Relaxed structures: P-31m CaSb2O6(10-11) on Pmc21 InGaN2(010) [wurtzite (10-10)]

2 cells of CaSb2O6(10-11) on 4 of InGaN2(010), with [1-210] along [001]; the film is strained by +3.8% and −1.0% in the plane and −1.2% along its normal. The learned potential PET-MAD placed the film on the substrate, for up to three pairs of terminations. DFT then relaxed up to 6 Å on each side of the interface, with the rest of the substrate held and the rest of the film rigid, and the same atoms of each slab alone.

The interface (12 Ca, 32 Ga, 32 In, 64 N, 72 O and 24 Sb atoms), relaxed in r2SCAN+rVV10:
236
Lattice="0 5.4497 0 -13.3645 0 0 0 0 56" pbc="T T F"
N -10.022 3.218 7.09
N -6.681 3.218 7.09
N -3.34 3.218 7.09
N 0.001 3.218 7.09
In -10.024 5.247 7.316
In -6.683 5.247 7.316
In -3.342 5.247 7.316
In -0.001 5.247 7.316
Ga -11.692 2.714 7.928
Ga -8.351 2.714 7.928
Ga -5.01 2.714 7.928
Ga -1.669 2.714 7.928
N -11.695 0.776 8.13
N -8.354 0.776 8.13
N -5.013 0.776 8.13
N -1.672 0.776 8.13
N -11.694 3.503 9.782
N -8.353 3.503 9.782
N -5.012 3.503 9.782
N -1.671 3.503 9.782
Ga -11.694 5.433 9.953
Ga -8.353 5.433 9.953
Ga -5.011 5.433 9.953
Ga -1.67 5.433 9.953
N -10.023 0.567 10.806
N -6.682 0.567 10.806
N -3.341 0.567 10.806
N 0 0.567 10.806
In -10.023 2.741 10.851
In -6.682 2.741 10.851
In -3.341 2.741 10.851
In 0 2.741 10.851
In -10.023 5.449 12.887
In -6.682 5.449 12.887
In -3.341 5.449 12.887
In 0 5.449 12.887
N -10.023 3.278 12.953
N -6.682 3.278 12.953
N -3.341 3.278 12.953
N 0 3.278 12.953
Ga -11.694 2.717 13.862
Ga -8.353 2.717 13.862
Ga -5.012 2.717 13.862
Ga -1.671 2.717 13.862
N -11.694 0.774 13.961
N -8.353 0.774 13.961
N -5.012 0.774 13.961
N -1.671 0.774 13.961
N -11.694 3.499 15.639
N -8.353 3.499 15.639
N -5.012 3.499 15.639
N -1.671 3.499 15.639
Ga -11.694 5.442 15.737
Ga -8.353 5.442 15.737
Ga -5.012 5.442 15.737
Ga -1.671 5.442 15.737
N -10.023 0.553 16.646
N -6.682 0.553 16.646
N -3.341 0.553 16.646
N 0 0.553 16.646
In -10.023 2.724 16.712
In -6.682 2.724 16.712
In -3.341 2.724 16.712
In 0 2.724 16.712
In -10.023 5.449 18.736
In -6.682 5.449 18.736
In -3.341 5.449 18.736
In 0 5.449 18.736
N -10.023 3.278 18.802
N -6.682 3.278 18.802
N -3.341 3.278 18.802
N 0 3.278 18.802
Ga -11.694 2.717 19.711
Ga -8.353 2.717 19.711
Ga -5.012 2.717 19.711
Ga -1.671 2.717 19.711
N -11.694 0.774 19.809
N -8.353 0.774 19.809
N -5.012 0.774 19.809
N -1.671 0.774 19.809
N -11.694 3.499 21.487
N -8.353 3.499 21.487
N -5.012 3.499 21.487
N -1.671 3.499 21.487
Ga -11.694 5.442 21.586
Ga -8.353 5.442 21.586
Ga -5.012 5.442 21.586
Ga -1.671 5.442 21.586
N -10.023 0.553 22.495
N -6.682 0.553 22.495
N -3.341 0.553 22.495
N 0 0.553 22.495
In -10.023 2.724 22.561
In -6.682 2.724 22.561
In -3.341 2.724 22.561
In 0 2.724 22.561
In -13.35 0.024 24.604
In -6.702 0.021 24.622
In -10.037 0.054 24.627
N -6.709 3.286 24.637
N -3.327 3.25 24.616
N -0.014 3.303 24.622
In -3.304 5.412 24.567
N -10.065 3.327 24.655
Ga -5.011 2.679 25.445
Ga -8.403 2.749 25.527
Ga -1.651 2.684 25.502
N -4.95 0.741 25.635
Ga -11.74 2.791 25.575
N -1.676 0.744 25.704
N -8.372 0.815 25.71
N -11.709 0.855 25.706
N -4.972 3.428 27.215
N -1.719 3.432 27.254
N -8.37 3.602 27.303
N -11.829 3.668 27.324
Ga -4.975 5.341 27.427
Ga -11.79 0.18 27.542
Ga -1.593 5.37 27.497
Ga -8.282 0.078 27.603
In -3.353 2.369 28.118
In -6.681 2.611 28.097
N -6.551 0.589 28.208
In -10.094 3.02 28.349
N -10.045 0.865 28.398
N -3.285 0.218 28.467
N -0.049 0.674 28.481
In -0.101 2.82 28.465
O -4.251 2.888 30.001
O -10.929 4.191 29.982
O -8.273 4.941 29.965
O -1.365 3.866 30.078
Sb -9.817 0.492 30.426
Sb -3.128 4.586 30.405
O -4.809 0.047 30.905
O -11.504 1.601 30.912
Ca -0.117 0.422 30.981
O -9.063 2.256 31.154
O -2.371 0.775 31.276
Ca -6.752 4.166 31.289
Sb -4.047 1.721 31.728
Sb -10.7 3.277 31.717
O -12.48 4.166 32.089
O -5.924 2.136 32.194
O -3.245 3.449 32.225
O -9.839 5.031 32.224
O -0.268 2.05 33.353
O -6.909 4.981 33.376
O -4.154 0.774 33.522
O -10.897 2.838 33.616
Sb -6.012 1.215 34.004
Sb -12.715 3.735 33.966
O -1.024 4.824 34.191
O -7.727 2.183 34.264
Ca -9.838 0.952 34.454
Ca -3.157 3.936 34.5
O -11.987 0.007 34.742
O -5.309 2.906 34.841
Sb -0.316 1.068 35.039
Sb -7.001 3.882 35.073
O -2.137 1.823 35.445
O -8.819 4.548 35.445
O -6.106 0.097 35.687
O -12.789 2.821 35.687
O -9.929 2.138 36.666
O -3.246 4.863 36.666
O -0.534 0.413 36.908
O -7.216 3.137 36.908
Sb -2.36 1.117 37.298
Sb -9.043 3.842 37.298
O -4.056 2.133 37.558
O -10.739 4.858 37.558
Ca -6.195 1.116 37.837
Ca -12.877 3.841 37.837
O -8.331 0.101 38.118
O -1.648 2.825 38.118
Sb -10.026 1.118 38.375
Sb -3.344 3.843 38.375
O -11.853 1.823 38.766
O -5.17 4.548 38.766
O -2.457 0.097 39.008
O -9.14 2.821 39.008
O -6.28 2.138 39.987
O -12.962 4.863 39.987
O -10.25 0.413 40.229
O -3.568 3.137 40.229
Sb -12.076 1.117 40.619
Sb -5.394 3.842 40.619
O -0.407 2.133 40.879
O -7.09 4.858 40.879
Ca -2.546 1.116 41.158
Ca -9.228 3.841 41.158
O -4.682 0.101 41.439
O -11.364 2.825 41.439
Sb -6.377 1.118 41.696
Sb -13.059 3.843 41.696
O -8.204 1.823 42.087
O -1.522 4.548 42.087
O -12.173 0.097 42.328
O -5.491 2.821 42.328
O -2.631 2.138 43.308
O -9.313 4.863 43.308
O -6.601 0.413 43.55
O -13.283 3.137 43.55
Sb -8.427 1.117 43.94
Sb -1.745 3.842 43.94
O -10.122 2.144 44.192
O -3.44 4.869 44.192
Ca -12.251 1.114 44.443
Ca -5.569 3.838 44.443
O -1.03 0.1 44.757
O -7.712 2.825 44.757
Sb -2.732 1.115 45.03
Sb -9.414 3.84 45.03
O -4.534 1.871 45.469
O -11.217 4.595 45.469
O -8.525 0.101 45.653
O -1.843 2.825 45.653
O -12.324 2.188 46.505
O -5.642 4.913 46.505
O -2.916 0.42 46.885
O -9.598 3.145 46.885
Sb -4.747 1.117 47.323
Sb -11.429 3.842 47.323
O -6.506 2.083 47.601
O -13.188 4.808 47.601
Ca -8.592 0.945 47.811
Ca -1.91 3.67 47.811
O -10.845 0.123 48.183
Sb -12.571 1.195 48.179
O -4.163 2.848 48.183
Sb -5.888 3.92 48.179
O -0.867 1.815 48.759
O -7.549 4.54 48.759
O -11.482 2.701 48.919
O -4.8 5.426 48.919

The strained slab of P-31m CaSb2O6(10-11) alone (12 Ca, 72 O and 24 Sb atoms), relaxed in r2SCAN+rVV10:
108
Lattice="0 5.4497 0 -13.3645 0 0 0 0 32" pbc="T T F"
O -3.965 2.264 6.6
O -10.647 4.989 6.6
O -7.913 0.44 6.755
O -1.231 3.165 6.755
Sb -9.57 1.049 7.335
O -11.287 2.125 7.321
Sb -2.888 3.774 7.335
O -4.604 4.85 7.321
Ca -0.178 1.294 7.682
Ca -6.861 4.019 7.683
O -2.267 0.159 7.917
O -8.949 2.883 7.917
Sb -4.017 1.124 8.19
Sb -10.699 3.849 8.19
O -5.85 1.809 8.62
O -12.532 4.533 8.62
O -9.806 0.059 9.005
O -3.124 2.784 9.005
O -0.237 2.136 9.848
O -6.919 4.861 9.848
O -4.229 0.377 10.039
O -10.911 3.102 10.039
Sb -6.035 1.123 10.473
Sb -12.717 3.847 10.473
O -7.735 2.139 10.744
O -1.052 4.863 10.744
Ca -9.884 1.128 11.064
Ca -3.202 3.853 11.064
O -12.012 0.094 11.309
O -5.329 2.82 11.309
Sb -0.339 1.119 11.556
Sb -7.021 3.844 11.556
O -2.162 1.832 11.948
O -8.844 4.556 11.948
O -6.131 0.105 12.19
O -12.813 2.83 12.19
O -9.954 2.146 13.17
O -3.271 4.871 13.17
O -0.559 0.421 13.412
O -7.241 3.146 13.412
Sb -2.385 1.126 13.802
Sb -9.067 3.85 13.802
O -4.081 2.141 14.062
O -10.763 4.866 14.062
Ca -6.219 1.124 14.34
Ca -12.902 3.849 14.34
O -8.355 0.109 14.622
O -1.673 2.834 14.622
Sb -10.051 1.126 14.879
Sb -3.369 3.851 14.879
O -11.877 1.832 15.269
O -5.195 4.556 15.269
O -2.482 0.105 15.511
O -9.165 2.83 15.511
O -6.305 2.146 16.491
O -12.987 4.871 16.491
O -10.275 0.421 16.733
O -3.592 3.146 16.733
Sb -12.101 1.126 17.123
Sb -5.418 3.85 17.123
O -0.432 2.141 17.382
O -7.114 4.866 17.382
Ca -2.571 1.124 17.661
Ca -9.253 3.849 17.661
O -4.706 0.109 17.943
O -11.389 2.834 17.943
Sb -6.402 1.126 18.2
Sb -13.084 3.851 18.2
O -8.229 1.832 18.59
O -1.546 4.556 18.59
O -12.198 0.105 18.832
O -5.516 2.83 18.832
O -2.656 2.146 19.812
O -9.338 4.871 19.812
O -6.626 0.421 20.054
O -13.308 3.146 20.054
Sb -8.452 1.126 20.443
Sb -1.77 3.85 20.443
O -10.147 2.153 20.696
O -3.464 4.877 20.696
Ca -12.276 1.122 20.947
Ca -5.594 3.847 20.947
O -1.055 0.108 21.26
O -7.737 2.833 21.26
Sb -2.757 1.124 21.533
Sb -9.439 3.849 21.533
O -4.559 1.879 21.973
O -11.241 4.604 21.973
O -8.55 0.109 22.157
O -1.868 2.834 22.157
O -12.349 2.196 23.009
O -5.666 4.921 23.009
O -2.941 0.428 23.388
O -9.623 3.153 23.388
Sb -4.772 1.125 23.826
Sb -11.454 3.85 23.826
O -6.53 2.091 24.104
O -13.213 4.816 24.104
Ca -8.617 0.953 24.314
Ca -1.935 3.678 24.314
O -10.87 0.131 24.687
Sb -12.595 1.203 24.682
O -4.188 2.856 24.687
Sb -5.913 3.928 24.682
O -0.891 1.823 25.263
O -7.574 4.548 25.263
O -11.507 2.709 25.423
O -4.825 5.434 25.423

The interface (12 Ca, 32 Ga, 32 In, 64 N, 72 O and 24 Sb atoms), relaxed in r2SCAN+rVV10:
236
Lattice="0 5.4497 0 -13.3645 0 0 0 0 56" pbc="T T F"
N -11.694 3.511 6.93
N -8.353 3.511 6.93
N -5.012 3.511 6.93
N -1.671 3.511 6.93
Ga -11.697 5.277 7.296
Ga -8.356 5.277 7.296
Ga -5.015 5.277 7.296
Ga -1.674 5.277 7.296
N -10.026 0.595 7.879
N -6.685 0.595 7.879
N -3.344 0.595 7.879
N -0.003 0.595 7.879
In -10.023 2.744 7.878
In -6.681 2.744 7.878
In -3.34 2.744 7.878
In 0.001 2.744 7.878
N -10.025 3.261 10.041
N -6.684 3.261 10.041
N -3.343 3.261 10.041
N -0.002 3.261 10.041
In -10.026 5.421 10.031
In -6.685 5.421 10.031
In -3.344 5.421 10.031
In -0.003 5.421 10.031
Ga -11.695 2.728 10.943
Ga -8.354 2.728 10.943
Ga -5.013 2.728 10.943
Ga -1.671 2.728 10.943
N -11.696 0.78 11.054
N -8.355 0.78 11.054
N -5.014 0.78 11.054
N -1.673 0.78 11.054
N -11.694 3.499 12.732
N -8.353 3.499 12.732
N -5.012 3.499 12.732
N -1.671 3.499 12.732
Ga -11.694 5.442 12.831
Ga -8.353 5.442 12.831
Ga -5.012 5.442 12.831
Ga -1.671 5.442 12.831
N -10.023 0.553 13.74
N -6.682 0.553 13.74
N -3.341 0.553 13.74
N 0 0.553 13.74
In -10.023 2.724 13.806
In -6.682 2.724 13.806
In -3.341 2.724 13.806
In 0 2.724 13.806
In -10.023 5.449 15.829
In -6.682 5.449 15.829
In -3.341 5.449 15.829
In 0 5.449 15.829
N -10.023 3.278 15.895
N -6.682 3.278 15.895
N -3.341 3.278 15.895
N 0 3.278 15.895
Ga -11.694 2.717 16.804
Ga -8.353 2.717 16.804
Ga -5.012 2.717 16.804
Ga -1.671 2.717 16.804
N -11.694 0.774 16.903
N -8.353 0.774 16.903
N -5.012 0.774 16.903
N -1.671 0.774 16.903
N -11.694 3.499 18.581
N -8.353 3.499 18.581
N -5.012 3.499 18.581
N -1.671 3.499 18.581
Ga -11.694 5.442 18.679
Ga -8.353 5.442 18.679
Ga -5.012 5.442 18.679
Ga -1.671 5.442 18.679
N -10.023 0.553 19.588
N -6.682 0.553 19.588
N -3.341 0.553 19.588
N 0 0.553 19.588
In -10.023 2.724 19.654
In -6.682 2.724 19.654
In -3.341 2.724 19.654
In 0 2.724 19.654
N -10.023 3.278 21.744
N -6.682 3.278 21.744
N -3.341 3.278 21.744
N 0 3.278 21.744
In -10.023 5.449 21.678
In -6.682 5.449 21.678
In -3.341 5.449 21.678
In 0 5.449 21.678
Ga -11.694 2.717 22.653
Ga -8.353 2.717 22.653
Ga -5.012 2.717 22.653
Ga -1.671 2.717 22.653
N -11.694 0.774 22.752
N -8.353 0.774 22.752
N -5.012 0.774 22.752
N -1.671 0.774 22.752
N -11.701 3.486 24.419
N -8.375 3.499 24.446
N -5.013 3.523 24.421
N -1.7 3.507 24.421
Ga -1.689 0 24.534
Ga -11.686 5.424 24.503
Ga -8.332 0.005 24.553
Ga -4.986 0.019 24.55
N -10.041 0.524 25.382
N -0.006 0.53 25.376
N -6.625 0.568 25.431
In -0.018 2.679 25.418
N -3.308 0.575 25.537
In -10.056 2.671 25.491
In -6.687 2.726 25.476
In -3.367 2.749 25.498
In -13.279 5.358 27.432
N -0.035 3.235 27.5
In -10.034 5.391 27.509
In -6.523 0.098 27.612
N -6.715 3.404 27.576
N -3.395 3.395 27.605
In -3.297 0.104 27.73
N -10.191 3.256 27.655
N -8.324 0.896 28.059
Ga -8.439 2.664 28.109
Ga -1.713 2.754 28.262
Ga -11.834 2.409 28.422
Ga -5.083 2.783 28.443
N -11.687 0.552 28.555
N -1.432 0.858 28.635
N -4.922 0.936 28.769
O -12.518 2.438 30.245
O -1.873 2.963 30.167
O -5.428 3.608 30.186
O -8.053 5.138 30.319
Sb -0.718 1.252 30.583
O -8.823 2.55 30.899
Sb -7.12 3.577 31.057
O -2.39 0.228 31.191
Ca -4.4 1.262 31.241
Ca -11.284 3.907 31.394
O -13.328 5.023 31.41
O -6.554 1.836 31.841
Sb -8.262 0.862 31.894
Sb -1.649 3.977 31.862
O -10.131 0.315 32.263
O -3.459 3.211 32.294
O -0.762 2.253 32.367
O -7.3 4.661 32.676
O -4.513 0.113 33.482
O -11.221 2.792 33.48
O -8.53 1.722 33.694
O -1.795 4.56 33.757
Sb -10.346 1.086 34.12
Sb -3.647 3.851 34.134
O -12.039 0.06 34.34
O -5.346 2.828 34.408
Ca -0.822 1.155 34.578
Ca -7.489 3.772 34.761
O -2.938 2.139 34.944
O -9.639 4.832 34.946
Sb -4.633 1.112 35.187
Sb -11.325 3.817 35.203
O -6.461 0.391 35.588
O -13.143 3.116 35.588
O -10.43 2.118 35.83
O -3.748 4.843 35.83
O -0.888 0.077 36.81
O -7.57 2.801 36.81
O -4.858 1.802 37.051
O -11.54 4.527 37.051
Sb -6.684 1.097 37.441
Sb -0.002 3.822 37.441
O -8.38 0.081 37.701
O -1.698 2.806 37.701
Ca -10.518 1.099 37.98
Ca -3.836 3.823 37.98
O -12.654 2.114 38.261
O -5.972 4.839 38.261
Sb -0.985 1.097 38.518
Sb -7.668 3.821 38.518
O -2.812 0.391 38.909
O -9.494 3.116 38.909
O -6.781 2.118 39.151
O -0.099 4.843 39.151
O -10.604 0.077 40.13
O -3.921 2.801 40.13
O -1.209 1.802 40.372
O -7.891 4.527 40.372
Sb -3.035 1.097 40.762
Sb -9.717 3.822 40.762
O -4.731 0.081 41.022
O -11.413 2.806 41.022
Ca -6.869 1.099 41.301
Ca -0.187 3.823 41.301
O -9.005 2.114 41.582
O -2.323 4.839 41.582
Sb -10.701 1.097 41.839
Sb -4.019 3.821 41.839
O -12.528 0.391 42.23
O -5.845 3.116 42.23
O -3.132 2.118 42.471
O -9.815 4.843 42.471
O -6.955 0.077 43.451
O -0.272 2.801 43.451
O -10.925 1.802 43.693
O -4.242 4.527 43.693
Sb -12.751 1.097 44.083
Sb -6.069 3.822 44.083
O -1.081 0.07 44.335
O -7.763 2.795 44.335
Ca -3.21 1.101 44.586
Ca -9.893 3.826 44.586
O -5.354 2.115 44.9
O -12.036 4.839 44.9
Sb -7.056 1.099 45.173
Sb -0.373 3.824 45.173
O -8.858 0.344 45.612
O -2.176 3.069 45.612
O -12.849 2.114 45.796
O -6.167 4.839 45.796
O -3.283 0.026 46.648
O -9.965 2.751 46.648
O -7.24 1.794 47.028
O -0.558 4.519 47.028
Sb -9.071 1.097 47.466
Sb -2.389 3.822 47.466
O -10.829 0.132 47.744
O -4.147 2.856 47.744
Ca -12.916 1.27 47.954
Ca -6.234 3.994 47.954
Sb -3.53 1.02 48.322
O -1.804 2.091 48.326
Sb -10.212 3.745 48.322
O -8.487 4.816 48.326
O -5.19 0.399 48.902
O -11.872 3.124 48.902
O -9.124 2.238 49.063
O -2.441 4.963 49.063
